Relaxed structures from a DFT study of vanadium (V, which isn't a vacancy) on La's site in La2O3 (P-3m1)

They can include metastable forms and reference structures, such as a clean host or a free molecule. Learned potentials proposed many of the starting structures, and made any amorphous part.

A periodic cell (La47O72V, charge +1, net moment 1 μB), relaxed in r2SCAN:
120
Lattice="0 13.632 0 11.8057 -6.816 0 0 -6.816 -12.2535" pbc="T T T"
O 5.928 -7.967 -11.404
V 1.998 -5.696 -11.45
O 9.811 -1.151 -11.406
O 1.963 -1.102 -11.404
O 9.866 -7.974 -11.343
O 0.392 -4.766 -11.326
O 3.495 -4.756 -11.291
O 7.853 -4.565 -11.338
O 11.798 -4.519 -11.342
O 5.882 -1.145 -11.343
O 3.941 2.302 -11.336
O 7.899 2.251 -11.339
O 1.937 6.177 -11.284
La 7.882 -9.101 -10.711
La 5.868 -5.726 -10.658
La 9.84 -5.69 -10.697
La 0.068 -2.315 -10.684
La 3.876 -2.269 -10.668
La 7.861 -2.282 -10.709
La 11.775 -2.223 -10.667
La 5.908 1.137 -10.697
La 9.908 1.097 -10.677
La 1.966 1.154 -10.702
La 3.958 4.601 -10.663
O 9.969 -10.31 -9.273
O 5.764 -3.495 -9.288
O 1.963 3.588 -9.301
O 7.819 -6.806 -9.215
O 9.874 -3.376 -9.22
O 0.005 -0.03 -9.204
O 3.924 -0.044 -9.226
O 7.912 0 -9.197
O 5.865 3.445 -9.223
O 4.202 -6.953 -9.102
O 1.965 -3.095 -9.097
O 11.535 -0.144 -9.083
La 9.86 -7.953 -7.698
La 3.918 -4.556 -7.73
La 7.848 -4.565 -7.676
La 11.776 -4.52 -7.69
La 1.963 -1.138 -7.682
La 5.889 -1.134 -7.696
La 9.827 -1.127 -7.666
La 3.96 2.302 -7.693
La 7.897 2.251 -7.684
La 1.957 5.708 -7.74
La 5.908 5.687 -7.669
La 0.013 9.072 -7.731
O 5.91 1.141 -7.06
O 1.969 1.212 -7.071
O 7.922 4.511 -7.05
O 1.967 7.957 -7.069
O 11.773 -9.104 -7.001
O 9.825 -5.679 -7.049
O 5.903 -5.65 -6.979
O 3.966 -2.285 -7.007
O 7.816 -2.312 -7.044
O 9.836 1.167 -6.973
O 0.016 4.53 -6.997
O 3.91 4.535 -7.008
O 5.915 -1.127 -5.255
O 1.962 5.707 -5.258
O 9.827 -7.944 -5.248
O 3.919 -4.559 -5.231
O 7.866 -4.545 -5.21
O 11.788 -4.548 -5.234
O 1.966 -1.12 -5.206
O 9.812 -1.136 -5.183
O 3.951 2.273 -5.239
O 7.871 2.275 -5.218
O 5.922 5.677 -5.193
O 0.015 9.073 -5.227
La 11.786 -9.102 -4.606
La 5.888 -5.673 -4.561
La 9.823 -5.689 -4.584
La 3.955 -2.284 -4.609
La 7.85 -2.278 -4.57
La 5.917 1.126 -4.595
La 9.848 1.148 -4.559
La 1.968 1.159 -4.638
La 7.887 4.54 -4.577
La 0.008 4.561 -4.597
La 3.918 4.567 -4.606
La 1.966 7.949 -4.58
O 11.794 -6.811 -3.057
O 3.96 0.01 -3.067
O 1.977 3.409 -3.094
O 9.867 3.434 -3.05
O 5.862 -3.373 -3.048
O 9.866 -3.446 -3.025
O 7.8 0.018 -3.011
O 5.862 3.365 -3.024
O 0.02 6.792 -3.028
O 3.917 6.787 -3.032
O 7.92 6.822 -3.018
O 1.97 10.274 -3.031
La 11.768 -4.528 -1.668
La 1.96 -1.182 -1.718
La 3.979 2.303 -1.7
La 5.893 -1.124 -1.552
La 1.969 5.69 -1.557
La 9.839 5.682 -1.557
La 7.892 -4.561 -1.528
La 9.853 -1.148 -1.534
La 7.845 2.251 -1.524
La 11.803 2.29 -1.527
La 5.888 5.674 -1.533
La 3.935 9.116 -1.523
O 1.981 1.13 -1.032
O 7.879 -2.282 -0.899
O 9.837 1.131 -0.888
O 0.005 4.478 -0.865
O 7.856 4.53 -0.897
O 1.969 7.975 -0.888
O 5.9 7.955 -0.887
O 9.9 -5.649 -0.849
O 3.853 -2.222 -0.836
O 5.822 1.181 -0.824
O 3.934 4.474 -0.848
O 0.071 11.399 -0.847

A periodic cell (La47O72V, net moment 2 μB), relaxed in r2SCAN:
120
Lattice="0 13.632 0 11.8057 -6.816 0 0 -6.816 -12.2535" pbc="T T T"
O 5.917 -7.961 -11.397
V 1.967 -5.675 -11.372
O 1.967 -1.114 -11.401
O 9.823 -1.145 -11.397
O 9.862 -7.969 -11.345
O 0.317 -4.723 -11.332
O 3.617 -4.723 -11.331
O 7.845 -4.563 -11.34
O 11.804 -4.51 -11.344
O 5.878 -1.153 -11.345
O 3.936 2.306 -11.344
O 7.895 2.253 -11.34
O 1.967 6.053 -11.334
La 7.876 -9.096 -10.706
La 5.832 -5.707 -10.686
La 9.84 -5.681 -10.699
La 0.058 -2.315 -10.692
La 3.876 -2.315 -10.692
La 7.864 -2.28 -10.706
La 1.967 1.15 -10.702
La 5.9 1.135 -10.699
La 9.907 1.109 -10.686
La 0.013 4.619 -10.692
La 3.921 4.619 -10.692
O 9.946 -10.29 -9.264
O 5.794 -3.473 -9.264
O 1.967 3.543 -9.274
O 7.847 -6.822 -9.196
O 9.851 -3.392 -9.202
O 0.011 -0.014 -9.207
O 3.924 -0.014 -9.207
O 7.893 -0.006 -9.196
O 5.889 3.424 -9.202
O 4.177 -6.949 -9.089
O 1.967 -3.117 -9.098
O 11.563 -0.133 -9.089
La 9.851 -7.954 -7.695
La 3.921 -4.554 -7.737
La 7.857 -4.565 -7.687
La 11.786 -4.521 -7.694
La 1.967 -1.137 -7.685
La 5.889 -1.138 -7.695
La 9.836 -1.132 -7.679
La 3.954 2.296 -7.694
La 7.883 2.251 -7.687
La 1.967 5.712 -7.746
La 5.904 5.684 -7.679
La 0.013 9.078 -7.737
O 1.967 7.964 -7.073
O 11.779 -9.098 -7.004
O 5.904 -5.652 -6.991
O 9.835 -5.681 -7.043
O 3.961 -2.282 -7.004
O 7.826 -2.307 -7.041
O 5.904 1.135 -7.043
O 1.967 1.201 -7.049
O 9.836 1.164 -6.991
O 0.022 4.532 -7.005
O 3.912 4.532 -7.005
O 7.914 4.509 -7.041
O 1.967 5.715 -5.266
O 9.823 -7.949 -5.246
O 3.925 -4.555 -5.24
O 7.871 -4.549 -5.222
O 11.794 -4.545 -5.23
O 1.967 -1.12 -5.21
O 5.917 -1.133 -5.246
O 9.823 -1.135 -5.204
O 3.945 2.271 -5.23
O 7.869 2.267 -5.222
O 5.917 5.681 -5.204
O 0.01 9.077 -5.241
La 11.791 -9.095 -4.596
La 5.892 -5.672 -4.572
La 9.832 -5.691 -4.582
La 3.949 -2.279 -4.596
La 7.863 -2.282 -4.579
La 5.908 1.125 -4.582
La 9.848 1.144 -4.572
La 1.967 1.155 -4.615
La 7.877 4.534 -4.579
La 0.018 4.561 -4.597
La 3.917 4.561 -4.597
La 1.967 7.961 -4.587
O 11.762 -6.822 -3.079
O 5.883 -3.392 -3.055
O 3.978 -0.006 -3.079
O 9.857 3.424 -3.055
O 1.967 3.452 -3.112
O 1.967 10.239 -3.052
O 9.846 -3.43 -3.039
O 7.832 0.005 -3.022
O 5.894 3.386 -3.039
O 0.015 6.801 -3.038
O 3.919 6.801 -3.038
O 7.907 6.821 -3.022
La 1.967 -1.146 -1.65
La 11.785 -4.535 -1.64
La 5.903 -1.132 -1.561
La 3.954 2.281 -1.64
La 1.967 5.69 -1.562
La 9.837 5.684 -1.561
La 7.887 -4.559 -1.534
La 9.849 -1.145 -1.54
La 7.853 2.257 -1.534
La 5.891 5.671 -1.54
La 0 9.106 -1.535
La 3.934 9.106 -1.535
O 1.967 1.142 -1.091
O 9.887 -5.654 -0.859
O 7.879 -2.283 -0.892
O 3.885 -2.241 -0.872
O 9.84 1.135 -0.886
O 5.853 1.162 -0.859
O 0.002 4.494 -0.874
O 3.932 4.494 -0.874
O 7.861 4.534 -0.892
O 1.967 7.97 -0.887
O 5.9 7.951 -0.886
O 0.049 11.391 -0.872
